Relaxed structures from a DFT study of Ge on Hf's site in HfZrO4 (Pc); polar orthorhombic phase, Hf and Zr in alternate (001) planes

They can include metastable forms, forms that only their symmetry keeps from distorting, and reference structures, such as a clean host or a free molecule. Many lattices were held, and may come from another functional. Learned potentials proposed many of the starting structures, and made any amorphous part.

A supercell with the defect (1 Ge, 23 Hf, 96 O and 24 Zr atoms, charge +1, net moment 1 μB), relaxed in HSE06:
144
Lattice="-5.2731 -10.1022 5.0861 -5.25 5.0511 -10.1482 5.2808 -5.0511 -10.1641" pbc="T T T"
Zr -0.141 -1.186 -17.75
O -1.416 -4.861 -16.48
O -1.421 0.173 -16.464
O -0.729 -2.213 -15.962
Hf -2.431 -6.24 -15.237
Hf 0.181 -3.875 -15.217
Hf -2.433 -1.189 -15.201
O -3.811 -5.239 -13.98
O -1.173 -4.895 -13.954
O -3.763 -0.174 -13.936
O -1.145 0.168 -13.935
O -1.889 -7.258 -13.451
O -4.538 -7.923 -13.416
O -4.528 -2.882 -13.44
O 0.719 -2.86 -13.433
O -1.886 -2.193 -13.429
Zr -2.761 -8.916 -12.668
Zr -5.407 -6.255 -12.67
Zr -0.12 -6.262 -12.684
Zr -2.756 -3.884 -12.691
Zr 2.484 -3.861 -12.687
Zr -2.748 1.188 -12.664
Zr -0.124 -1.18 -12.649
O -4.049 -10.279 -11.393
O -1.401 -9.935 -11.408
O -4.023 -5.237 -11.432
O 1.229 -5.222 -11.402
O -1.391 -4.865 -11.387
O 3.842 -4.863 -11.404
O -4.03 -0.169 -11.376
O -1.417 0.166 -11.374
O -3.34 -7.906 -10.872
O -5.973 -7.255 -10.863
O -0.709 -7.258 -10.902
O -3.356 -2.839 -10.927
O 1.886 -2.799 -10.911
O -5.991 -2.222 -10.886
O -0.704 -2.186 -10.857
O -3.324 2.208 -10.874
Hf -2.448 -11.288 -10.151
Hf 0.199 -8.925 -10.174
Hf -2.439 -6.229 -10.154
Hf -5.075 -8.922 -10.122
Hf 2.817 -6.232 -10.145
Hf -5.064 -3.891 -10.148
Hf 0.187 -3.879 -10.135
Hf -2.461 -1.208 -10.116
Hf -5.076 1.191 -10.131
O -3.8 -10.286 -8.872
O -1.19 -9.919 -8.892
O -3.809 -5.231 -8.931
O 1.442 -5.233 -8.878
O -6.456 -4.86 -8.885
O 4.085 -4.881 -8.881
O -3.816 -0.158 -8.869
O -6.449 0.179 -8.88
O -1.19 0.162 -8.866
O -1.178 -4.865 -8.827
O -1.919 -12.283 -8.358
O 0.69 -7.913 -8.35
O -7.184 -7.244 -8.354
O -1.892 -7.248 -8.397
O 3.34 -7.238 -8.357
O 0.726 -2.869 -8.357
O -4.535 -2.827 -8.418
O -7.195 -2.176 -8.353
O -4.508 -7.916 -8.332
O -1.921 -2.191 -8.342
O -4.549 2.203 -8.349
Zr -2.736 -8.92 -7.671
Zr -0.152 -11.3 -7.615
Zr 2.472 -8.913 -7.62
Zr -5.417 -6.223 -7.619
Zr -0.186 -6.243 -7.585
Zr -8.053 -3.863 -7.589
Zr -2.822 -3.891 -7.559
Zr 2.478 -3.873 -7.603
Zr -5.412 -1.19 -7.61
Zr -0.154 -1.22 -7.593
Zr -2.799 1.183 -7.582
O -4.253 -5.024 -6.496
O 1.219 -10.286 -6.353
O -4.034 -10.108 -6.31
O -1.421 -9.903 -6.33
O -9.349 -5.221 -6.307
O 1.152 -5.216 -6.316
O -6.767 -4.908 -6.314
O -4.066 -0.164 -6.317
O -1.414 0.167 -6.322
O -1.576 -5.005 -6.217
O -0.731 -12.292 -5.801
O 1.843 -7.869 -5.822
O -3.135 -7.53 -5.767
O -5.884 -7.264 -5.791
O -8.641 -2.843 -5.796
O -3.376 -2.799 -5.809
O 1.912 -2.848 -5.801
O -6.007 -2.213 -5.829
O -0.736 -2.242 -5.82
O -3.369 2.203 -5.795
O -0.833 -7.282 -5.707
Hf 0.174 -13.97 -5.063
Hf -2.448 -11.273 -5.057
Hf 0.193 -8.978 -5.055
Hf -5.093 -3.866 -5.084
Hf -2.459 -1.172 -5.064
Hf -5.157 -8.958 -4.985
Hf -7.72 -6.229 -5.041
Hf 0.207 -3.849 -5.034
Ge -2.213 -6.172 -4.823
O -3.637 -5.252 -3.995
O -3.825 -10.278 -3.8
O -1.196 -9.933 -3.799
O -9.062 -5.22 -3.792
O -6.394 -4.918 -3.796
O -1.112 -4.942 -3.791
O -3.827 -0.189 -3.794
O -1.195 0.177 -3.798
O -1.927 -12.3 -3.283
O -4.543 -7.937 -3.265
O -7.172 -7.269 -3.278
O -1.919 -7.213 -3.278
O -4.536 -2.917 -3.255
O 0.711 -2.872 -3.262
O -1.905 -2.207 -3.296
Zr -2.784 -8.918 -2.509
Zr -5.413 -6.276 -2.518
Zr -0.079 -6.27 -2.47
Zr -2.756 -3.874 -2.545
Zr -0.156 -1.175 -2.516
O -1.418 -9.933 -1.253
O -4.044 -5.229 -1.318
O -1.404 -4.872 -1.252
O -4.052 -10.286 -1.245
O -3.371 -7.898 -0.727
O -6.002 -7.263 -0.73
O -3.358 -2.857 -0.725
O -0.731 -2.197 -0.721
Hf -2.459 -11.274 0.018
Hf -5.094 -8.936 0.018
Hf -2.452 -6.228 0.004
O -3.841 -5.218 1.238
O -3.838 -10.282 1.279
O -4.575 -7.915 1.798
